Relaxed structures from a DFT study of these cases:
- Mo(CO)6 adsorbed on a full inhibitor layer of butanal (bound by butanal → C4H7O* + ½ H2; 5.9 per nm²) on bare Mo(110)
- the reaction [C4H7O]* + Mo(CO)6 → [C4H7O]Mo(CO)5* + CO at a full inhibitor layer of butanal (bound by butanal → C4H7O* + ½ H2; 5.9 per nm²) on bare Mo(110)
- the reaction Mo(CO)6 → Mo(CO)5* + CO* at a full inhibitor layer of butanal (bound by butanal → C4H7O* + ½ H2; 5.9 per nm²) on bare Mo(110)
- Mo(CO)6 adsorbed on a full inhibitor layer of butanal (bound by butanal → C4H7O* + ½ H2; 5.9 per nm²), less one molecule per cell, on bare Mo(110)
- the reaction Mo(CO)6 → Mo(CO)5* + CO* at a full inhibitor layer of butanal (bound by butanal → C4H7O* + ½ H2; 5.9 per nm²), less one molecule per cell, on bare Mo(110)
- the reaction [C4H7O]* + Mo(CO)6 → [C4H7O]Mo(CO)5* + CO at a full inhibitor layer of butanal (bound by butanal → C4H7O* + ½ H2; 5.9 per nm²), less one molecule per cell, on bare Mo(110)

They can include metastable forms and reference structures, such as a clean host or a free molecule. Learned potentials proposed many of the starting structures, and made any amorphous part.

A slab (C42H63Mo89O15), relaxed in r2SCAN+rVV10 with the first 44 atoms held:
209
Lattice="12.9631 0 0 -6.1003 11.8623 0 0 0 30" pbc="T T F"
Mo 6.482 0 6
Mo 9.15 0.539 6
Mo 11.819 1.078 6
Mo 1.525 1.618 6
Mo 4.194 2.157 6
Mo 6.863 2.696 6
Mo 9.532 3.235 6
Mo -0.762 3.774 6
Mo 1.906 4.314 6
Mo 4.575 4.853 6
Mo 7.244 5.392 6
Mo -3.05 5.931 6
Mo -0.381 6.47 6
Mo 2.288 7.01 6
Mo 4.957 7.549 6
Mo 7.625 8.088 6
Mo -2.669 8.627 6
Mo 0 9.166 6
Mo 2.669 9.706 6
Mo 5.338 10.245 6
Mo -4.957 10.784 6
Mo -2.288 11.323 6
Mo 0 0 8.223
Mo 2.669 0.539 8.223
Mo 5.338 1.078 8.223
Mo 8.007 1.618 8.223
Mo 10.676 2.157 8.223
Mo 0.381 2.696 8.223
Mo 3.05 3.235 8.223
Mo 5.719 3.774 8.223
Mo 8.388 4.314 8.223
Mo -1.906 4.853 8.223
Mo 0.763 5.392 8.223
Mo 3.431 5.931 8.223
Mo 6.1 6.47 8.223
Mo 8.769 7.01 8.223
Mo -1.525 7.549 8.223
Mo 1.144 8.088 8.223
Mo 3.813 8.627 8.223
Mo 6.482 9.166 8.223
Mo -3.813 9.706 8.223
Mo -1.144 10.245 8.223
Mo 1.525 10.784 8.223
Mo 4.194 11.323 8.223
Mo 1.516 1.592 10.416
Mo 4.18 2.161 10.43
Mo 9.545 3.234 10.384
Mo 1.898 4.299 10.45
Mo 2.288 7.027 10.43
Mo 7.629 8.091 10.445
Mo 0.004 9.187 10.412
Mo 5.319 10.239 10.44
Mo -4.961 10.767 10.402
Mo -2.295 11.327 10.45
Mo 6.472 -0.001 10.47
Mo 9.129 0.522 10.493
Mo 11.815 1.067 10.451
Mo 6.861 2.686 10.508
Mo -0.754 3.771 10.471
Mo 4.599 4.854 10.496
Mo 7.252 5.396 10.493
Mo 9.91 5.919 10.472
Mo -0.377 6.46 10.499
Mo 4.965 7.546 10.486
Mo -2.663 8.612 10.474
Mo 2.675 9.722 10.462
Mo 2.668 0.524 12.544
Mo 10.636 2.185 12.535
Mo -0.048 0.094 12.566
Mo 7.961 1.74 12.613
Mo 2.97 3.137 12.552
Mo 3.413 5.889 12.575
Mo -1.446 7.615 12.586
Mo 1.163 8.01 12.641
Mo 6.513 9.142 12.597
Mo -3.811 9.703 12.627
Mo -1.167 10.182 12.627
Mo 5.253 1.048 12.731
Mo 0.392 2.688 12.704
Mo 5.569 3.798 12.71
Mo 8.464 4.271 12.654
Mo -1.971 4.759 12.705
Mo 0.816 5.412 12.678
Mo 6.302 6.547 12.729
Mo 8.752 7.02 12.709
Mo 3.801 8.585 12.658
Mo 1.541 10.71 12.672
Mo 4.24 11.367 12.755
O 7.091 0.461 14.021
O 3.848 4.297 14.064
O -2.41 6.454 14.107
O -0.211 4.322 14.229
O 3.819 7.165 14.224
O 10.512 0.952 14.304
O 6.223 5.115 14.279
O -3.994 8.542 14.327
O 3.01 10.579 14.304
C 11.71 0.291 14.526
C -0.074 1.175 14.547
C 2.595 7.774 14.514
H -0.456 10.456 14.532
C 7.54 4.792 14.611
C 1.41 6.928 14.616
C 7.771 9.158 14.6
C -1.077 11.419 14.647
C 5.919 0.674 14.747
H 6.806 2.858 14.732
C 7.785 3.355 14.689
C 6.595 8.32 14.74
H -0.479 2.166 14.796
H 1.721 5.876 14.761
H 6.913 7.277 14.899
H -4.481 11.837 15.049
H 2.696 8.551 15.266
H -5.101 10.006 15.278
H 5.554 11.383 15.294
H 1.776 1.665 15.439
C 3.853 4.291 15.435
H 7.95 5.457 15.37
C -2.722 6.299 15.426
H 4.652 9.05 15.418
C 1.075 0.825 15.472
C 0.203 4.159 15.529
H 0.105 8.372 15.517
H -2.834 10.505 15.486
H 6.038 1.292 15.635
H 3.952 2.245 15.554
H 1.278 4.001 15.625
H 9.88 5.302 15.648
C 2.995 10.865 15.624
H 8.795 1.745 15.673
H 9.717 3.208 15.651
H -0.408 6.718 15.702
C 0.466 7.358 15.722
C 8.7 2.827 15.78
C 5.609 8.739 15.828
C -2.094 11.262 15.76
H 3.464 0.336 15.881
H 3.819 5.286 15.864
H 1.004 10.389 16.03
H 3.943 11.203 16.021
C 3.901 3.161 16.135
H -2.246 8.21 16.113
H 5.063 6.72 16.333
H 6.011 9.617 16.349
H -1.666 4.264 16.448
C -2.601 7.22 16.378
C 1.952 10.712 16.443
C -0.602 4.134 16.59
C 5.376 7.629 16.844
C 0.702 0.525 16.92
H 6.916 11.515 17.007
C 1.107 7.298 17.105
H -0.975 9.919 17.075
C -1.468 10.895 17.106
C 8.167 3.151 17.175
H 1.941 7.997 17.198
H 7.15 2.763 17.298
H 1.49 6.294 17.305
H 0.176 1.373 17.36
H 8.118 4.227 17.357
H 6.29 7.397 17.397
H -0.722 11.633 17.408
H 1.593 0.326 17.523
C 3.912 3.05 17.624
H 4.599 7.903 17.564
C -2.898 6.943 17.814
H 4.782 2.449 17.923
H 3.044 2.455 17.942
H 9.621 5.947 17.918
H 0.384 7.542 17.89
H 8.189 8.026 17.895
H -2.234 10.858 17.884
C 2.013 10.975 17.917
H 8.792 2.703 17.953
H 0.848 3.508 18.033
C -0.133 3.996 18.005
H 9.987 0.215 18.054
H 4.804 4.968 18.085
H 3.041 4.971 18.15
H 1.394 11.85 18.161
H -3.376 8.992 18.343
H 4.056 10.334 18.253
C 3.931 4.376 18.37
H 0.017 4.994 18.437
H -1.96 6.923 18.386
C -3.82 7.998 18.423
H 1.536 10.137 18.442
H 11.599 2.259 18.489
C 3.412 11.188 18.479
C -1.14 3.253 18.881
H 10.881 3.806 18.924
O 6.614 10.013 19.203
H 3.966 4.214 19.449
H -4.01 7.801 19.48
O 7.072 5.492 19.569
H 3.38 11.318 19.562
O 2.851 7.424 19.812
H -0.771 3.141 19.902
C 6.267 9.209 19.935
C 6.552 6.313 20.169
C 3.866 7.548 20.319
Mo 5.664 7.788 21.293
C 7.429 8.04 22.306
C 4.81 9.27 22.428
C 5.081 6.375 22.663
O 8.417 8.181 22.862
O 4.335 10.098 23.055
O 4.752 5.589 23.423

A slab (C42H63Mo89O15), relaxed in r2SCAN+rVV10 with the first 44 atoms held:
209
Lattice="12.9631 0 0 -6.1003 11.8623 0 0 0 30" pbc="T T F"
Mo 6.482 0 6
Mo 9.15 0.539 6
Mo 11.819 1.078 6
Mo 1.525 1.618 6
Mo 4.194 2.157 6
Mo 6.863 2.696 6
Mo 9.532 3.235 6
Mo -0.762 3.774 6
Mo 1.906 4.314 6
Mo 4.575 4.853 6
Mo 7.244 5.392 6
Mo -3.05 5.931 6
Mo -0.381 6.47 6
Mo 2.288 7.01 6
Mo 4.957 7.549 6
Mo 7.625 8.088 6
Mo -2.669 8.627 6
Mo 0 9.166 6
Mo 2.669 9.706 6
Mo 5.338 10.245 6
Mo -4.957 10.784 6
Mo -2.288 11.323 6
Mo 0 0 8.223
Mo 2.669 0.539 8.223
Mo 5.338 1.078 8.223
Mo 8.007 1.618 8.223
Mo 10.676 2.157 8.223
Mo 0.381 2.696 8.223
Mo 3.05 3.235 8.223
Mo 5.719 3.774 8.223
Mo 8.388 4.314 8.223
Mo -1.906 4.853 8.223
Mo 0.763 5.392 8.223
Mo 3.431 5.931 8.223
Mo 6.1 6.47 8.223
Mo 8.769 7.01 8.223
Mo -1.525 7.549 8.223
Mo 1.144 8.088 8.223
Mo 3.813 8.627 8.223
Mo 6.482 9.166 8.223
Mo -3.813 9.706 8.223
Mo -1.144 10.245 8.223
Mo 1.525 10.784 8.223
Mo 4.194 11.323 8.223
Mo 11.815 1.07 10.45
Mo 1.517 1.593 10.414
Mo 4.181 2.161 10.429
Mo 9.545 3.234 10.387
Mo 1.899 4.3 10.45
Mo 2.289 7.028 10.431
Mo 7.628 8.09 10.446
Mo 0.004 9.186 10.412
Mo 5.317 10.237 10.44
Mo -4.961 10.769 10.399
Mo -2.294 11.328 10.447
Mo 6.473 0 10.47
Mo 9.129 0.522 10.492
Mo 6.86 2.685 10.509
Mo -0.755 3.772 10.473
Mo 4.6 4.854 10.496
Mo 7.252 5.393 10.493
Mo 9.91 5.919 10.474
Mo -0.378 6.46 10.499
Mo 4.965 7.544 10.489
Mo -2.662 8.613 10.47
Mo 2.675 9.721 10.461
Mo 2.667 0.526 12.54
Mo 10.635 2.184 12.536
Mo -0.045 0.095 12.564
Mo 7.96 1.739 12.617
Mo 2.969 3.135 12.552
Mo 3.411 5.897 12.58
Mo -1.446 7.615 12.59
Mo 1.156 8.008 12.641
Mo 6.511 9.142 12.592
Mo -3.812 9.708 12.619
Mo -1.167 10.182 12.622
Mo 5.254 1.047 12.732
Mo 0.392 2.687 12.704
Mo 5.565 3.794 12.708
Mo 8.468 4.276 12.662
Mo -1.975 4.764 12.713
Mo 0.817 5.41 12.677
Mo 6.304 6.543 12.731
Mo 8.756 7.024 12.695
Mo 3.784 8.586 12.675
Mo 1.539 10.71 12.67
Mo 4.244 11.367 12.746
O 7.098 0.452 14.029
O 3.842 4.298 14.063
O -2.352 6.452 14.139
O -0.204 4.312 14.224
O 3.795 7.158 14.241
O 10.509 0.94 14.304
O 6.216 5.101 14.279
O -3.982 8.544 14.31
O 3.033 10.546 14.289
C 11.711 0.285 14.52
C -0.078 1.174 14.546
C 2.568 7.769 14.519
H -0.451 10.445 14.522
C 7.529 4.774 14.617
C 1.377 6.931 14.624
C 7.777 9.151 14.585
C -1.074 11.407 14.641
C 5.921 0.662 14.749
H 6.802 2.837 14.717
C 7.779 3.339 14.687
C 6.609 8.301 14.715
H -0.491 2.164 14.789
H 1.685 5.877 14.767
H 6.951 7.26 14.849
H -4.51 11.821 15.099
H 2.667 8.549 15.268
H -5.101 9.989 15.276
H 5.564 11.371 15.283
H 1.773 1.655 15.446
C 3.854 4.297 15.434
H 7.933 5.435 15.384
C -2.758 6.291 15.428
H -2.852 10.502 15.433
C 1.056 0.829 15.491
C 0.211 4.148 15.523
H 0.098 8.387 15.544
H 4.653 8.921 15.472
H 6.033 1.278 15.639
H 3.936 2.249 15.559
H 1.281 3.953 15.614
H 9.847 5.286 15.618
C 3.032 10.821 15.613
H 8.827 1.737 15.654
H 9.688 3.237 15.701
H -0.439 6.741 15.738
C 0.447 7.368 15.743
C -2.101 11.235 15.741
C 8.684 2.811 15.787
C 5.644 8.671 15.838
H 3.472 0.315 15.891
H 3.831 5.294 15.859
H 1.024 10.423 16.03
H 3.995 11.113 16.01
C 3.897 3.169 16.137
H -2.412 8.211 16.193
H 5.251 6.617 16.342
H 6.018 9.571 16.342
H -1.648 4.337 16.446
C -2.772 7.208 16.395
C 1.989 10.703 16.436
C -0.589 4.162 16.587
C 0.65 0.578 16.939
C 5.529 7.54 16.851
H -0.968 9.848 16.992
H 6.854 11.576 17.035
C 1.115 7.298 17.114
C -1.498 10.8 17.078
C 8.097 3.071 17.174
H 1.963 7.982 17.188
H 0.121 1.443 17.339
H 7.118 2.591 17.273
H 1.487 6.287 17.301
H 7.946 4.137 17.361
H 6.486 7.36 17.352
H -0.788 11.541 17.453
H 1.525 0.387 17.568
C 3.913 3.061 17.627
H 4.773 7.755 17.61
C -3.347 6.917 17.743
H 9.287 5.873 17.783
H -2.286 10.676 17.826
H 4.765 2.434 17.921
H 8.71 7.525 17.874
H 0.412 7.551 17.913
C 2.071 10.949 17.912
H 10.05 0.182 18.026
H 3.029 2.493 17.951
H 8.743 2.675 17.962
H 0.831 3.475 18.032
C -0.124 4.01 18.002
H 4.876 4.942 18.091
H 3.114 5.015 18.15
H 4.118 10.301 18.239
H 1.455 11.822 18.171
C 3.979 4.386 18.372
H 0.077 5 18.428
H 1.6 10.106 18.435
H 11.533 2.333 18.497
C 3.477 11.16 18.461
O 7.278 9.715 18.817
C -1.168 3.322 18.88
H 10.877 3.914 18.908
H -1.52 6.562 18.861
C -2.4 7.206 18.906
H -2.054 8.243 18.881
H 4.004 4.222 19.451
H 3.452 11.296 19.544
C 6.832 9.072 19.648
O 7.182 5.292 19.722
O 3.21 7.651 19.837
H -0.812 3.208 19.905
H -2.892 7.039 19.867
C 6.781 6.232 20.231
C 4.252 7.743 20.293
Mo 6.101 7.922 21.184
C 7.916 8.104 22.122
C 5.44 9.626 22.12
O -4.038 8.205 22.646
O 5.074 10.578 22.634
C 5.425 6.768 22.743
O 5.056 6.127 23.612

A slab (C38H56Mo89O14), relaxed in r2SCAN+rVV10 with the first 44 atoms held:
197
Lattice="12.9631 0 0 -6.1003 11.8623 0 0 0 30" pbc="T T F"
Mo 6.482 0 6
Mo 9.15 0.539 6
Mo 11.819 1.078 6
Mo 1.525 1.618 6
Mo 4.194 2.157 6
Mo 6.863 2.696 6
Mo 9.532 3.235 6
Mo -0.762 3.774 6
Mo 1.906 4.314 6
Mo 4.575 4.853 6
Mo 7.244 5.392 6
Mo -3.05 5.931 6
Mo -0.381 6.47 6
Mo 2.288 7.01 6
Mo 4.957 7.549 6
Mo 7.625 8.088 6
Mo -2.669 8.627 6
Mo 0 9.166 6
Mo 2.669 9.706 6
Mo 5.338 10.245 6
Mo -4.957 10.784 6
Mo -2.288 11.323 6
Mo 0 0 8.223
Mo 2.669 0.539 8.223
Mo 5.338 1.078 8.223
Mo 8.007 1.618 8.223
Mo 10.676 2.157 8.223
Mo 0.381 2.696 8.223
Mo 3.05 3.235 8.223
Mo 5.719 3.774 8.223
Mo 8.388 4.314 8.223
Mo -1.906 4.853 8.223
Mo 0.763 5.392 8.223
Mo 3.431 5.931 8.223
Mo 6.1 6.47 8.223
Mo 8.769 7.01 8.223
Mo -1.525 7.549 8.223
Mo 1.144 8.088 8.223
Mo 3.813 8.627 8.223
Mo 6.482 9.166 8.223
Mo -3.813 9.706 8.223
Mo -1.144 10.245 8.223
Mo 1.525 10.784 8.223
Mo 4.194 11.323 8.223
Mo 1.52 1.59 10.44
Mo 4.177 2.169 10.43
Mo 9.542 3.226 10.381
Mo 9.898 5.911 10.418
Mo 2.292 7.027 10.433
Mo -2.648 8.615 10.443
Mo 0.004 9.19 10.404
Mo -4.961 10.765 10.417
Mo 6.472 0 10.458
Mo 9.129 0.519 10.494
Mo 11.82 1.062 10.465
Mo 6.868 2.691 10.507
Mo -0.751 3.768 10.467
Mo 1.9 4.309 10.476
Mo 4.602 4.852 10.491
Mo 7.25 5.39 10.498
Mo -0.375 6.462 10.475
Mo 4.963 7.555 10.487
Mo 7.64 8.096 10.462
Mo 2.677 9.725 10.471
Mo 5.327 10.236 10.457
Mo -2.304 11.323 10.453
Mo 10.636 2.149 12.521
Mo -1.508 7.535 12.509
Mo -0.025 0.079 12.62
Mo 2.665 0.531 12.552
Mo 7.952 1.762 12.624
Mo 2.967 3.16 12.582
Mo -1.915 4.761 12.624
Mo 3.42 5.935 12.602
Mo 8.826 7 12.635
Mo 1.146 8.047 12.608
Mo 6.543 9.097 12.646
Mo -1.151 10.203 12.576
Mo 5.27 1.09 12.69
Mo 5.574 3.821 12.712
Mo 8.53 4.315 12.676
Mo 0.772 5.449 12.683
Mo 6.266 6.533 12.704
Mo 3.803 8.56 12.67
Mo -3.824 9.645 12.688
Mo 1.523 10.737 12.684
Mo 0.41 2.676 12.76
Mo 4.23 11.361 12.759
O 7.024 0.479 14.044
O 3.863 4.349 14.068
O -0.373 4.362 14.137
O 10.451 0.954 14.294
O 6.298 5.103 14.279
O 3.635 7.221 14.302
O 2.98 10.574 14.314
O -3.847 8.359 14.357
C 11.646 0.299 14.542
H -0.647 10.49 14.482
C -1.21 11.502 14.536
C -0.131 1.167 14.627
C 7.617 4.77 14.618
C 1.209 6.997 14.625
C 2.41 7.81 14.566
C 7.922 9.035 14.594
C 5.838 0.693 14.735
H -0.541 2.19 14.727
H 6.837 2.863 14.695
C 7.835 3.324 14.682
C 6.707 8.215 14.73
H 1.474 5.932 14.802
H 7.025 7.186 14.944
H -3.311 11.262 14.917
H 2.495 8.624 15.28
H -4.913 9.844 15.312
H 5.474 11.399 15.32
C 3.777 4.45 15.43
H 8.047 5.418 15.385
H 0.045 8.588 15.439
H 5.064 9.452 15.443
C -0.405 4.378 15.507
H -0.77 7.048 15.506
C -2.38 11.43 15.485
H 5.898 1.334 15.613
H -2.381 4.985 15.585
C 0.205 7.527 15.644
C 2.909 10.885 15.629
H 8.688 1.656 15.704
H 3.309 2.463 15.686
H 9.722 3.049 15.722
C 0.741 0.89 15.841
H 1.65 1.486 15.765
C 8.679 2.742 15.804
H 3.982 5.448 15.8
C 5.707 8.646 15.803
H -5.042 11.707 15.833
H 0.893 10.438 15.934
H 3.606 0.536 15.977
H 0.542 4.1 15.969
H 5.037 7.805 15.975
H -2.217 9.348 16.066
H 3.838 11.23 16.065
C 3.449 3.414 16.195
C -1.511 4.691 16.176
C 1.82 10.765 16.392
C -2.246 10.333 16.538
C 0.7 7.354 17.079
C 6.36 9.058 17.124
H 6.823 10.046 17.074
H -1.332 10.468 17.123
C 0.039 1.183 17.168
H -0.276 2.226 17.225
H 7.046 2.872 17.225
C 8.113 3.108 17.176
H 1.673 7.834 17.208
H -3.093 10.35 17.229
H 12.107 0.567 17.289
H 0.813 6.296 17.33
H 8.217 4.175 17.384
O 5.981 5.759 17.386
H 7.145 8.35 17.405
C 3.25 3.466 17.673
C -1.654 4.683 17.662
H 9.541 5.938 17.754
H 0.013 7.805 17.799
C 1.768 11.109 17.848
H 2.198 3.245 17.9
H -1.917 6.833 17.91
H 5.621 9.089 17.929
H 7.149 0.067 17.989
H 9.634 0.506 17.98
H 0.699 0.977 18.015
H 3.989 1.454 18.035
H 8.617 2.561 17.976
H 10.766 3.779 17.968
H 3.432 4.484 18.035
H -0.668 4.619 18.134
C -2.415 5.902 18.18
H 5.182 2.718 18.332
C 4.124 2.465 18.43
H 1.34 10.262 18.4
H 3.822 10.68 18.403
C 6.19 5.93 18.495
C 3.1 11.497 18.475
H -2.509 5.868 19.267
H 3.874 2.442 19.491
H 2.974 11.74 19.531
O -4.107 8.372 19.725
C 8.052 7.605 19.984
O 8.661 3.831 20.511
C 7.922 4.702 20.494
Mo 6.577 6.26 20.488
C 5.209 7.789 20.499
O 4.435 8.629 20.504
C 5.068 4.984 21.038
O 4.215 4.301 21.369
C 6.985 6.605 22.469
O 7.213 6.799 23.57

A slab (C38H56Mo89O14), relaxed in r2SCAN+rVV10 with the first 44 atoms held:
197
Lattice="12.9631 0 0 -6.1003 11.8623 0 0 0 30" pbc="T T F"
Mo 6.482 0 6
Mo 9.15 0.539 6
Mo 11.819 1.078 6
Mo 1.525 1.618 6
Mo 4.194 2.157 6
Mo 6.863 2.696 6
Mo 9.532 3.235 6
Mo -0.762 3.774 6
Mo 1.906 4.314 6
Mo 4.575 4.853 6
Mo 7.244 5.392 6
Mo -3.05 5.931 6
Mo -0.381 6.47 6
Mo 2.288 7.01 6
Mo 4.957 7.549 6
Mo 7.625 8.088 6
Mo -2.669 8.627 6
Mo 0 9.166 6
Mo 2.669 9.706 6
Mo 5.338 10.245 6
Mo -4.957 10.784 6
Mo -2.288 11.323 6
Mo 0 0 8.223
Mo 2.669 0.539 8.223
Mo 5.338 1.078 8.223
Mo 8.007 1.618 8.223
Mo 10.676 2.157 8.223
Mo 0.381 2.696 8.223
Mo 3.05 3.235 8.223
Mo 5.719 3.774 8.223
Mo 8.388 4.314 8.223
Mo -1.906 4.853 8.223
Mo 0.763 5.392 8.223
Mo 3.431 5.931 8.223
Mo 6.1 6.47 8.223
Mo 8.769 7.01 8.223
Mo -1.525 7.549 8.223
Mo 1.144 8.088 8.223
Mo 3.813 8.627 8.223
Mo 6.482 9.166 8.223
Mo -3.813 9.706 8.223
Mo -1.144 10.245 8.223
Mo 1.525 10.784 8.223
Mo 4.194 11.323 8.223
Mo 1.519 1.588 10.444
Mo 4.176 2.171 10.427
Mo 9.543 3.225 10.378
Mo 9.897 5.91 10.415
Mo 2.296 7.024 10.444
Mo -2.647 8.616 10.438
Mo 0.005 9.189 10.401
Mo -4.961 10.766 10.421
Mo 6.473 0 10.453
Mo 9.129 0.518 10.49
Mo 11.822 1.062 10.464
Mo 6.871 2.693 10.5
Mo -0.75 3.768 10.466
Mo 1.9 4.31 10.484
Mo 4.601 4.855 10.493
Mo 7.249 5.389 10.492
Mo -0.375 6.46 10.473
Mo 4.961 7.557 10.496
Mo 7.642 8.097 10.46
Mo 2.678 9.723 10.474
Mo 5.325 10.232 10.462
Mo -2.306 11.322 10.452
Mo 10.634 2.154 12.512
Mo -1.512 7.538 12.504
Mo -0.03 0.078 12.632
Mo 2.672 0.528 12.564
Mo 7.958 1.754 12.619
Mo 2.954 3.165 12.584
Mo -1.919 4.757 12.618
Mo 3.42 5.947 12.629
Mo 8.827 6.994 12.619
Mo 1.141 8.041 12.6
Mo -1.152 10.213 12.566
Mo 5.275 1.106 12.662
Mo 5.574 3.824 12.703
Mo 8.525 4.312 12.676
Mo 0.762 5.441 12.688
Mo 6.26 6.541 12.691
Mo 3.782 8.562 12.717
Mo 6.542 9.103 12.662
Mo -3.824 9.642 12.685
Mo 1.513 10.731 12.674
Mo 4.24 11.354 12.749
Mo 0.41 2.672 12.77
O 7.041 0.468 14.045
O 3.89 4.304 14.077
O -0.396 4.359 14.143
O 10.398 0.974 14.277
O 6.316 5.106 14.26
O -3.8 8.319 14.34
O 3.015 10.504 14.284
O 3.566 7.215 14.356
C 11.585 0.311 14.531
H -0.75 10.526 14.495
C -1.244 11.571 14.505
C -0.165 1.141 14.645
C 7.628 4.757 14.618
C 1.132 6.986 14.622
C 2.333 7.794 14.6
C 7.978 8.993 14.602
C 5.847 0.721 14.707
H 6.81 2.867 14.662
C 7.816 3.308 14.685
C 6.736 8.215 14.73
H -0.528 2.18 14.757
H 1.388 5.926 14.833
H 7 7.158 14.877
H -3.369 11.453 14.867
H -0.912 7.037 15.331
H -0.123 8.593 15.253
H 2.395 8.609 15.313
H -4.847 9.788 15.338
H 5.391 11.414 15.303
C 3.901 4.349 15.441
H 8.054 5.4 15.391
C -2.431 11.617 15.432
C -0.485 4.403 15.511
H -2.474 4.958 15.484
C 0.038 7.547 15.53
H 5.906 1.37 15.577
C 2.934 10.773 15.61
H 8.654 1.63 15.717
H 2.445 2.899 15.659
C 8.598 2.712 15.844
H 9.633 3.056 15.842
H 4.602 5.075 15.839
H 4.85 8.313 15.784
H 0.877 10.5 15.83
C 0.638 0.784 15.89
H 3.608 0.761 15.853
H 1.616 1.255 15.855
C 5.874 8.662 15.904
H 5.841 9.754 15.922
H -5.275 11.568 15.894
H 0.448 4.167 16.02
C -1.626 4.703 16.124
H -2.37 9.565 16.132
H 3.881 10.993 16.085
C 3.112 3.579 16.185
C 1.812 10.729 16.332
C -2.36 10.576 16.547
C 0.38 7.483 17.017
H -1.443 10.704 17.131
H 11.893 0.713 17.237
C -0.078 1.169 17.185
H 6.886 2.668 17.185
C 7.923 3.021 17.182
H 1.273 8.075 17.218
C 6.451 8.159 17.228
H -3.209 10.673 17.23
H -0.216 2.251 17.253
H 0.572 6.456 17.34
H 6.423 7.065 17.27
H 7.494 8.467 17.346
H 7.895 4.093 17.391
O 3.537 7.014 17.439
H 9.272 5.867 17.531
C -1.845 4.732 17.601
H -0.43 7.892 17.626
C 3.109 3.589 17.678
H -2.263 6.864 17.756
C 1.73 11.009 17.798
H 10.621 3.804 17.91
H 7.223 0.05 17.953
H 2.845 1.45 17.979
H 4.529 1.978 18.002
H 8.44 2.53 18.011
H 2.107 3.854 18.042
H 3.788 4.371 18.031
C -2.719 5.912 18.027
H 9.715 0.179 18.122
H 0.484 0.843 18.064
H -0.885 4.751 18.127
H 5.891 8.545 18.084
C 3.514 2.251 18.299
H 1.158 10.206 18.278
H 3.7 10.298 18.375
C 3.065 11.179 18.509
C 3.425 7.013 18.574
H -2.892 5.906 19.105
H 3.48 2.299 19.39
H 2.918 11.334 19.579
O 0.985 4.718 20.378
O 5.543 4.687 20.543
C 1.814 5.499 20.461
C 4.738 5.495 20.585
Mo 3.27 6.935 20.619
C 1.783 8.35 20.63
O 0.939 9.119 20.652
C 4.676 8.427 20.794
O 5.443 9.266 20.894
C 3.177 6.794 22.667
O 3.133 6.709 23.804
